Relaxed structures from a DFT study of the Ga vacancy at the threading screw (c-type) dislocation in GaN (P63mc)

They can include metastable forms and reference structures, such as a clean host or a free molecule. Learned potentials proposed many of the starting structures, and made any amorphous part.

The defect in the dipole's cell (Ga335N336, charge -1), relaxed in r2SCAN:
671
Lattice="17.5781 -19.2567 2.5678 20.6375 19.2567 -2.5087 0 0 10.3674" pbc="T T T"
N 15.382 13.293 -1.371
N 16.97 10.531 -1.329
N 23.315 10.556 -1.304
N 24.888 13.331 -1.289
N 20.14 10.549 -1.238
N 18.538 13.315 -1.173
N 21.713 13.324 -1.152
N 23.276 16.097 -0.981
Ga 13.757 8.696 -0.911
Ga 26.528 8.724 -0.898
N 20.096 16.088 -0.928
Ga 15.349 11.452 -0.786
Ga 15.358 5.946 -0.659
Ga 24.963 5.951 -0.7
Ga 16.951 8.7 -0.68
Ga 23.344 8.714 -0.675
Ga 24.923 11.476 -0.734
Ga 20.147 8.712 -0.6
Ga 18.535 11.461 -0.609
Ga 21.731 11.467 -0.594
Ga 16.923 14.214 -0.55
Ga 18.562 5.956 -0.516
Ga 21.763 5.962 -0.527
Ga 23.31 14.224 -0.503
Ga 23.394 3.212 -0.378
Ga 20.114 14.216 -0.446
Ga 16.978 3.208 -0.335
Ga 20.185 3.212 -0.296
N 4.234 3.236 -0.242
Ga 18.492 16.962 -0.216
Ga 21.682 16.968 -0.211
Ga 12.204 0.463 0.018
Ga 15.405 0.467 -0.015
Ga 18.61 0.467 -0.01
Ga 21.826 0.472 -0.018
N 32.793 3.235 0.02
N 7.487 3.226 0.064
N 9.26 0.388 0.237
Ga 2.613 2.287 0.242
Ga 23.434 -2.262 0.355
Ga 5.816 2.285 0.36
Ga 34.418 2.263 0.409
N 28.31 -3.196 0.521
Ga 13.834 -2.279 0.478
N 9.052 5.945 0.506
N 31.232 5.988 0.47
Ga 26.655 -2.227 0.578
N 29.588 3.268 0.622
Ga 31.227 2.264 0.678
N 10.623 8.698 0.702
N 29.656 8.743 0.728
Ga 25.007 -5.005 0.775
N 8.945 -3.139 0.776
N 10.739 3.21 0.81
N 7.425 -5.919 0.918
Ga 12.246 -5.017 0.905
Ga 10.634 -2.239 0.936
Ga 9.048 2.385 0.874
Ga 7.391 5.03 0.877
Ga 32.861 5.023 0.854
N 28.069 5.981 0.91
N 12.227 5.94 0.974
N 13.799 8.693 1.046
Ga 10.65 -7.764 1.138
Ga 26.574 -7.782 1.085
N 26.487 8.738 1.057
Ga 28.167 -5.006 1.204
N 31.408 -3.187 1.17
Ga 8.987 7.777 1.154
N 15.393 11.439 1.168
N 24.896 11.5 1.222
N 5.803 -3.159 1.319
N 26.548 3.142 1.291
Ga 29.712 5.039 1.31
N 15.383 5.917 1.298
N 24.929 5.94 1.256
N 16.972 8.685 1.275
N 23.325 8.715 1.28
N 18.553 11.467 1.346
Ga 9.059 -4.979 1.361
N 13.811 3.135 1.436
Ga 10.586 5.023 1.393
N 18.568 5.928 1.44
N 21.752 5.939 1.428
N 20.148 8.704 1.355
N 21.726 11.48 1.361
N 16.967 14.232 1.406
Ga 7.475 -7.767 1.494
Ga 29.745 -7.792 1.458
Ga 29.787 -2.225 1.546
N 28.447 0.288 1.487
Ga 12.168 7.785 1.541
Ga 28.115 7.807 1.533
N 20.128 14.24 1.509
N 23.299 14.256 1.452
N 34.505 -3.167 1.552
N 16.991 3.162 1.622
N 23.372 3.168 1.579
Ga 31.332 -5.036 1.704
N 7.156 -0.365 1.669
Ga 28.183 2.211 1.726
N 20.181 3.171 1.66
Ga 13.758 10.535 1.658
Ga 26.52 10.568 1.711
N 18.524 16.998 1.739
N 21.693 17.004 1.744
Ga 5.868 -5.028 1.785
N 4.147 -0.387 1.815
Ga 26.56 5.022 1.777
Ga 15.354 7.781 1.842
Ga 24.943 7.795 1.832
Ga 7.387 -2.249 1.892
N 0.997 -0.405 1.868
N 32.848 -0.376 1.912
N 36.031 -0.405 1.945
N 15.428 0.394 1.942
N 18.614 0.415 1.946
N 21.815 0.415 1.939
N 25.042 0.386 1.881
Ga 13.761 5.027 1.867
Ga 16.95 10.527 1.902
Ga 23.334 10.555 1.924
Ga 15.36 13.259 1.863
Ga 24.919 13.321 1.938
N 12.258 0.291 1.974
Ga 18.554 7.787 1.995
Ga 21.749 7.797 1.992
Ga 20.139 10.546 1.991
N 29.628 -0.338 2.09
Ga 12.237 2.221 2.053
Ga 16.965 5.039 2.091
Ga 20.166 5.044 2.147
Ga 23.365 5.043 2.057
Ga 18.529 13.293 2.057
Ga 21.722 13.304 2.077
Ga 4.232 -2.277 2.194
N 20.225 -2.329 2.245
Ga 32.886 -2.293 2.19
Ga 24.988 2.287 2.222
N 2.605 2.351 2.199
Ga 23.303 16.061 2.246
N 15.371 -16.034 2.324
N 18.589 -16.028 2.263
N 17.028 -2.335 2.27
N 23.434 -2.334 2.313
Ga 8.801 0.346 2.313
Ga 15.396 2.288 2.31
N 5.796 2.38 2.31
Ga 20.103 16.047 2.3
N 13.844 -2.358 2.43
Ga 18.588 2.297 2.381
Ga 21.787 2.299 2.365
N 34.42 2.338 2.372
N 16.991 -13.291 2.51
N 20.203 -13.288 2.517
N 18.621 -5.07 2.478
N 21.821 -5.066 2.523
N 18.605 -10.55 2.608
N 17.013 -7.81 2.628
N 20.215 -7.808 2.614
N 15.424 -5.075 2.58
N 26.674 -2.359 2.566
Ga 2.578 0.461 2.6
Ga 5.703 0.474 2.591
N 13.784 -13.284 2.658
N 23.42 -13.294 2.697
N 15.402 -10.549 2.685
N 21.814 -10.549 2.686
N 25.021 -5.057 2.73
Ga 13.856 -0.456 2.748
Ga 17.026 -0.451 2.689
Ga 20.215 -0.446 2.679
Ga 23.419 -0.441 2.683
Ga 26.628 -0.45 2.686
Ga 34.44 0.435 2.724
Ga 31.343 0.529 2.726
Ga 37.62 0.451 2.684
N 31.21 2.413 2.664
Ga 16.986 -16.977 2.818
N 13.815 -7.808 2.793
N 23.417 -7.804 2.754
N 8.961 2.272 2.831
N 7.42 5.059 2.831
N 32.84 5.076 2.812
N 25.016 -10.556 2.92
N 12.202 -10.525 2.908
N 12.234 -5.084 2.858
N 10.68 -2.417 2.897
N 26.605 -7.806 3.041
Ga 18.631 -3.199 2.967
Ga 21.824 -3.189 2.996
Ga 4.19 3.211 2.984
Ga 15.402 -14.231 3.134
Ga 18.595 -14.225 3.068
N 10.609 -7.762 3.095
Ga 15.453 -3.205 3.061
Ga 10.718 -0.53 3.105
N 9.033 7.765 3.112
Ga 21.785 -14.223 3.153
Ga 17.011 -11.473 3.24
Ga 20.199 -11.467 3.243
Ga 17.034 -5.958 3.199
Ga 20.218 -5.95 3.175
N 28.208 -5.081 3.16
Ga 25.026 -3.167 3.163
Ga 15.431 -8.718 3.34
Ga 18.616 -8.712 3.255
Ga 21.801 -8.707 3.322
Ga 23.403 -5.941 3.303
N 9.007 -4.985 3.323
Ga 7.372 3.178 3.276
Ga 32.85 3.195 3.25
N 29.635 5.029 3.27
Ga 13.824 -11.469 3.388
Ga 23.383 -11.47 3.406
N 29.79 -7.806 3.416
Ga 13.857 -5.968 3.381
Ga 12.305 -3.234 3.362
N 10.63 4.971 3.355
Ga 24.979 -8.714 3.54
N 7.43 -7.747 3.452
N 29.94 -2.516 3.496
N 12.208 7.752 3.5
N 28.07 7.797 3.49
Ga 12.24 -8.697 3.568
Ga 26.564 -5.956 3.613
N 13.79 10.531 3.614
Ga 10.651 -11.457 3.677
Ga 10.654 -5.927 3.724
N 31.415 -5.091 3.659
N 5.837 -4.976 3.744
Ga 28.206 -3.249 3.72
N 27.982 2.187 3.713
N 26.478 5.019 3.736
Ga 8.98 5.925 3.73
Ga 31.285 5.946 3.697
N 26.485 10.568 3.667
Ga 29.645 3.178 3.846
N 13.803 4.986 3.825
N 15.381 7.764 3.798
N 24.903 7.794 3.788
N 15.36 13.316 3.815
Ga 9.061 -8.688 3.897
Ga 28.154 -8.716 3.877
N 7.42 -2.169 3.851
N 18.558 7.78 3.948
N 21.731 7.793 3.946
Ga 10.576 8.701 3.928
N 16.961 10.541 3.856
N 20.134 10.556 3.946
N 23.311 10.562 3.879
N 24.886 13.333 3.895
Ga 9.074 -3.16 3.981
N 12.246 2.18 3.998
Ga 10.568 3.139 4.002
N 16.976 5.012 4.046
N 23.319 5.032 4.011
Ga 29.701 8.722 3.955
N 18.526 13.324 4.013
N 21.707 13.329 4.033
Ga 29.75 -5.972 4.054
Ga 7.472 -5.925 4.145
N 32.961 -2.259 4.143
N 20.152 5.025 4.101
Ga 28.113 5.963 4.137
N 4.24 -2.231 4.151
Ga 29.713 -0.754 4.152
N 24.888 2.264 4.178
Ga 12.16 5.933 4.201
N 23.271 16.099 4.204
N 15.393 2.248 4.265
N 18.572 2.264 4.336
N 21.743 2.27 4.32
Ga 13.754 8.703 4.273
Ga 26.524 8.726 4.286
N 20.084 16.094 4.257
Ga 15.339 11.467 4.399
Ga 31.369 -3.307 4.454
Ga 5.883 -3.172 4.543
N 5.834 0.534 4.524
Ga 26.536 3.217 4.507
Ga 15.354 5.95 4.524
Ga 24.942 5.97 4.483
Ga 16.945 8.707 4.504
Ga 23.337 8.722 4.509
Ga 24.921 11.478 4.45
N 16.987 -0.488 4.644
N 20.169 -0.484 4.634
N 23.32 -0.488 4.636
N 26.392 -0.499 4.639
N 2.621 0.5 4.554
N 37.638 0.489 4.642
Ga 20.141 8.718 4.584
Ga 18.529 11.469 4.576
Ga 21.727 11.472 4.59
Ga 16.908 14.228 4.637
N 13.782 -0.504 4.705
N 31.259 0.41 4.696
N 34.445 0.474 4.685
Ga 13.752 3.2 4.657
Ga 18.554 5.962 4.667
Ga 21.749 5.972 4.656
Ga 20.107 14.221 4.739
Ga 23.307 14.226 4.681
N 16.987 -16.917 4.776
Ga 34.493 -3.218 4.779
Ga 16.968 3.212 4.848
Ga 23.349 3.232 4.804
N 18.606 -3.226 4.922
Ga 7.496 -0.401 4.907
Ga 27.994 0.487 4.889
N 4.237 3.237 4.942
Ga 20.163 3.221 4.887
N 18.596 -14.177 5.023
N 15.398 -3.228 5.018
N 21.809 -3.226 4.952
Ga 4.238 -0.447 5.048
Ga 18.471 16.967 4.972
Ga 21.673 16.969 4.974
N 15.394 -14.183 5.09
N 21.795 -14.168 5.108
N 20.216 -5.965 5.13
N 25.012 -3.226 5.12
Ga 1.026 -0.459 5.098
N 10.462 -0.402 5.089
Ga 24.889 0.502 5.127
N 17.002 -11.444 5.194
N 20.206 -11.44 5.197
N 18.611 -8.704 5.209
N 17.009 -5.965 5.154
Ga 32.834 -0.5 5.162
Ga 36.043 -0.473 5.181
Ga 12.2 0.464 5.202
Ga 15.395 0.468 5.169
Ga 18.584 0.469 5.174
Ga 21.756 0.477 5.168
N 7.488 3.227 5.248
N 32.787 3.198 5.209
N 13.801 -11.442 5.344
N 15.405 -8.703 5.295
N 21.817 -8.706 5.276
N 13.798 -5.957 5.338
N 23.423 -5.967 5.26
N 12.168 -3.199 5.326
N 23.41 -11.451 5.361
N 9.258 0.388 5.42
Ga 2.616 2.287 5.426
Ga 15.392 -16.064 5.548
Ga 18.583 -16.053 5.49
N 12.199 -8.695 5.525
N 25.019 -8.72 5.497
Ga 17.016 -2.282 5.499
Ga 20.206 -2.279 5.473
Ga 23.391 -2.267 5.54
Ga 5.818 2.286 5.544
N 10.606 -11.456 5.634
N 26.623 -5.959 5.571
Ga 34.435 2.255 5.593
Ga 17 -13.306 5.738
Ga 20.186 -13.298 5.745
N 10.589 -5.927 5.684
Ga 18.617 -5.034 5.707
N 28.241 -3.165 5.672
Ga 13.829 -2.279 5.662
N 9.052 5.947 5.69
N 31.233 5.972 5.652
Ga 18.604 -10.546 5.838
N 28.2 -8.729 5.835
Ga 20.207 -7.787 5.844
Ga 15.43 -5.035 5.81
Ga 21.805 -5.029 5.752
Ga 26.559 -2.248 5.774
N 29.589 3.198 5.803
Ga 13.821 -13.304 5.886
Ga 23.373 -13.303 5.922
Ga 15.42 -10.547 5.915
Ga 21.792 -10.544 5.915
N 9.018 -8.692 5.854
Ga 17.02 -7.79 5.858
Ga 31.248 2.178 5.883
N 10.622 8.703 5.885
N 29.657 8.737 5.912
Ga 13.833 -7.787 6.023
Ga 23.394 -7.785 5.982
N 29.784 -5.949 6.009
Ga 24.985 -5.016 5.959
N 8.943 -3.139 5.961
N 10.739 3.211 5.993
Ga 32.859 5.001 6.039
Ga 24.98 -10.553 6.147
Ga 12.236 -10.542 6.135
N 7.424 -5.919 6.102
Ga 12.244 -5.018 6.09
Ga 10.632 -2.24 6.121
Ga 9.048 2.386 6.059
Ga 7.391 5.031 6.061
N 28.07 5.968 6.091
N 12.226 5.943 6.158
N 13.797 8.699 6.229
N 26.489 8.735 6.242
Ga 10.648 -7.765 6.322
Ga 26.571 -7.778 6.27
Ga 8.988 7.779 6.337
Ga 28.15 -4.973 6.388
N 31.326 -3.128 6.378
N 24.914 5.958 6.44
N 15.388 11.453 6.352
N 24.896 11.5 6.406
Ga 9.058 -4.979 6.545
N 5.801 -3.158 6.503
N 26.495 3.188 6.472
Ga 29.719 5.015 6.469
N 15.381 5.92 6.481
N 16.969 8.691 6.459
N 20.144 8.71 6.539
N 23.32 8.722 6.464
N 18.549 11.475 6.53
N 21.722 11.485 6.545
Ga 29.739 -7.779 6.642
N 13.809 3.136 6.619
Ga 10.586 5.024 6.577
N 18.564 5.933 6.623
N 21.743 5.947 6.612
N 16.956 14.251 6.591
N 23.297 14.257 6.636
Ga 7.474 -7.767 6.678
N 34.473 -3.149 6.738
Ga 12.168 7.788 6.724
Ga 28.119 7.8 6.715
N 20.122 14.246 6.693
N 28.078 0.428 6.837
N 16.986 3.164 6.806
N 20.171 3.176 6.844
N 23.348 3.183 6.763
Ga 13.756 10.543 6.84
Ga 31.302 -5.002 6.9
Ga 29.687 -2.117 6.875
N 7.153 -0.365 6.853
Ga 26.521 10.567 6.894
N 18.508 17.006 6.925
N 21.686 17.006 6.928
Ga 5.866 -5.027 6.97
N 4.143 -0.387 6.999
Ga 28.135 2.339 6.979
Ga 26.541 5.052 6.97
Ga 15.352 7.784 7.025
Ga 24.937 7.806 7.019
Ga 15.348 13.279 7.043
Ga 7.384 -2.248 7.076
N 0.986 -0.403 7.055
N 35.998 -0.399 7.141
N 32.727 -0.34 7.141
N 15.423 0.395 7.126
N 18.601 0.416 7.131
N 21.783 0.421 7.128
N 24.952 0.417 7.086
Ga 13.76 5.028 7.051
Ga 16.946 10.535 7.084
Ga 23.331 10.56 7.108
Ga 24.918 13.322 7.122
N 12.255 0.291 7.158
Ga 12.237 2.221 7.237
Ga 23.355 5.054 7.244
Ga 18.551 7.791 7.178
Ga 21.745 7.803 7.176
Ga 20.135 10.552 7.175
Ga 18.52 13.304 7.239
Ga 16.962 5.041 7.275
Ga 20.161 5.048 7.332
Ga 21.718 13.308 7.26
N 18.594 -16.026 7.447
Ga 4.229 -2.277 7.379
N 20.213 -2.328 7.43
Ga 32.839 -2.26 7.387
Ga 24.961 2.311 7.417
N 2.605 2.351 7.383
Ga 23.298 16.063 7.429
N 15.378 -16.034 7.505
N 17.023 -2.336 7.454
N 23.409 -2.327 7.499
N 29.217 -0.223 7.499
Ga 8.799 0.345 7.498
Ga 15.394 2.289 7.495
N 34.426 2.34 7.549
N 5.796 2.38 7.494
Ga 20.091 16.055 7.482
N 13.841 -2.358 7.614
Ga 18.583 2.298 7.566
Ga 21.776 2.304 7.551
N 16.992 -13.292 7.694
N 20.204 -13.287 7.701
N 18.617 -5.071 7.662
N 21.815 -5.066 7.707
N 26.615 -2.325 7.736
N 13.781 -13.295 7.844
N 18.605 -10.55 7.792
N 17.011 -7.812 7.812
N 20.213 -7.809 7.798
N 15.422 -5.077 7.764
Ga 2.571 0.461 7.784
Ga 5.701 0.474 7.775
N 23.421 -13.293 7.881
N 15.399 -10.553 7.87
N 21.813 -10.548 7.87
N 23.415 -7.803 7.938
N 25.01 -5.052 7.916
Ga 13.853 -0.456 7.933
Ga 17.02 -0.451 7.874
Ga 20.202 -0.446 7.868
Ga 23.388 -0.435 7.881
Ga 26.563 -0.414 7.874
Ga 34.364 0.439 7.913
Ga 37.599 0.452 7.871
N 31.221 2.357 7.854
Ga 16.994 -16.977 8.002
N 13.813 -7.811 7.977
N 12.232 -5.086 8.042
N 8.961 2.271 8.015
N 7.42 5.058 8.015
N 32.84 5.065 7.993
N 25.017 -10.553 8.104
N 12.2 -10.532 8.091
N 10.678 -2.418 8.081
Ga 31.047 0.447 8.093
N 26.604 -7.797 8.226
Ga 15.45 -3.206 8.245
Ga 18.626 -3.2 8.151
Ga 21.814 -3.19 8.18
Ga 4.189 3.21 8.168
Ga 15.405 -14.234 8.319
Ga 18.596 -14.224 8.252
Ga 21.786 -14.222 8.337
N 10.609 -7.765 8.279
N 28.195 -5.044 8.346
Ga 25.014 -3.162 8.347
Ga 10.717 -0.531 8.289
N 9.034 7.763 8.296
Ga 17.011 -11.474 8.424
Ga 20.199 -11.467 8.427
Ga 18.615 -8.713 8.439
Ga 17.032 -5.959 8.383
Ga 20.215 -5.951 8.359
Ga 32.849 3.172 8.422
N 29.657 5.057 8.427
Ga 15.429 -8.72 8.524
Ga 21.8 -8.707 8.506
Ga 23.399 -5.94 8.488
N 9.006 -4.986 8.507
Ga 12.303 -3.235 8.546
Ga 7.372 3.178 8.46
N 10.631 4.97 8.539
Ga 13.822 -11.475 8.572
Ga 23.384 -11.468 8.589
N 29.786 -7.792 8.599
N 7.431 -7.749 8.636
Ga 13.855 -5.97 8.564
Ga 24.98 -8.71 8.723
N 29.891 -2.362 8.742
N 12.21 7.749 8.683
N 28.075 7.797 8.672
Ga 12.239 -8.701 8.751
Ga 26.566 -5.941 8.792
N 31.404 -5.059 8.843
N 13.796 10.521 8.796
Ga 10.651 -11.465 8.859
Ga 10.653 -5.929 8.908
N 5.836 -4.976 8.928
Ga 28.248 -3.192 8.916
N 28.126 2.2 8.922
N 26.509 4.996 8.928
Ga 8.98 5.924 8.914
Ga 31.299 5.959 8.878
N 26.487 10.566 8.85
N 7.419 -2.169 9.035
Ga 29.723 3.234 9.027
N 13.806 4.984 9.009
N 15.385 7.759 8.982
N 24.912 7.783 8.975
Ga 9.062 -8.692 9.08
Ga 28.153 -8.709 9.06
N 18.563 7.774 9.132
N 21.737 7.785 9.13
Ga 10.577 8.698 9.112
Ga 29.704 8.724 9.138
Ga 29.744 -5.951 9.231
Ga 9.073 -3.161 9.165
N 12.25 2.179 9.182
Ga 10.571 3.138 9.187
N 16.982 5.008 9.23
N 23.336 5.019 9.198
Ga 7.471 -5.926 9.329
N 4.237 -2.231 9.335
N 32.935 -2.213 9.333
N 20.162 5.019 9.286
Ga 28.129 5.964 9.322
N 15.4 2.247 9.45
N 24.956 2.258 9.367
Ga 12.162 5.93 9.385
N 18.587 2.263 9.521
N 21.776 2.266 9.506
Ga 31.31 -3.233 9.589
Ga 5.881 -3.172 9.727
N 2.612 0.499 9.738
N 5.831 0.533 9.708
Ga 26.622 3.173 9.7
N 17.004 -0.486 9.83
N 20.214 -0.478 9.824
N 23.439 -0.472 9.837
N 26.726 -0.442 9.819
Ga 28.606 0.333 9.78
N 37.612 0.489 9.827
Ga 13.757 3.198 9.841
N 13.789 -0.503 9.89
N 34.369 0.487 9.868
N 16.987 -16.918 9.959
Ga 34.464 -3.193 9.961
N 31.005 0.515 10.037
N 18.619 -3.221 10.107
N 21.838 -3.215 10.138
Ga 7.495 -0.401 10.09
N 18.596 -14.177 10.207
N 15.404 -3.225 10.202
Ga 4.232 -0.447 10.23
N 15.397 -14.185 10.274
N 21.796 -14.168 10.291
N 17.013 -5.963 10.338
N 20.225 -5.96 10.314
N 25.075 -3.2 10.314
Ga 1.01 -0.456 10.279
N 10.464 -0.401 10.272
Ga 32.686 -0.447 10.316
Ga 25.092 0.477 10.282
N 17.004 -11.443 10.378
N 20.208 -11.439 10.381
N 18.613 -8.702 10.393
N 23.438 -5.957 10.446
Ga 35.994 -0.46 10.351
N 23.411 -11.451 10.544
N 13.802 -11.444 10.527
N 15.406 -8.703 10.479
N 21.821 -8.702 10.461
N 13.801 -5.955 10.521
N 12.172 -3.198 10.51
Ga 15.391 -16.068 10.733
Ga 18.582 -16.054 10.674
N 12.202 -8.691 10.708
N 25.021 -8.72 10.681
Ga 17.025 -2.281 10.682
Ga 20.225 -2.277 10.656
N 10.614 -11.447 10.815
N 26.635 -5.963 10.753
Ga 17.001 -13.306 10.922
Ga 20.187 -13.297 10.929
N 10.591 -5.926 10.868
Ga 18.623 -5.031 10.891
Ga 21.816 -5.023 10.936
Ga 18.605 -10.544 11.022
N 9.02 -8.691 11.037
N 28.203 -8.733 11.018
Ga 17.022 -7.789 11.042
Ga 20.211 -7.784 11.027
Ga 15.434 -5.033 10.994
Ga 13.82 -13.309 11.068
Ga 23.373 -13.303 11.106
Ga 15.42 -10.548 11.098
Ga 21.794 -10.541 11.099
Ga 13.836 -7.785 11.207
Ga 23.4 -7.78 11.166
N 29.803 -5.967 11.191
Ga 24.981 -10.554 11.331
Ga 12.241 -10.537 11.319
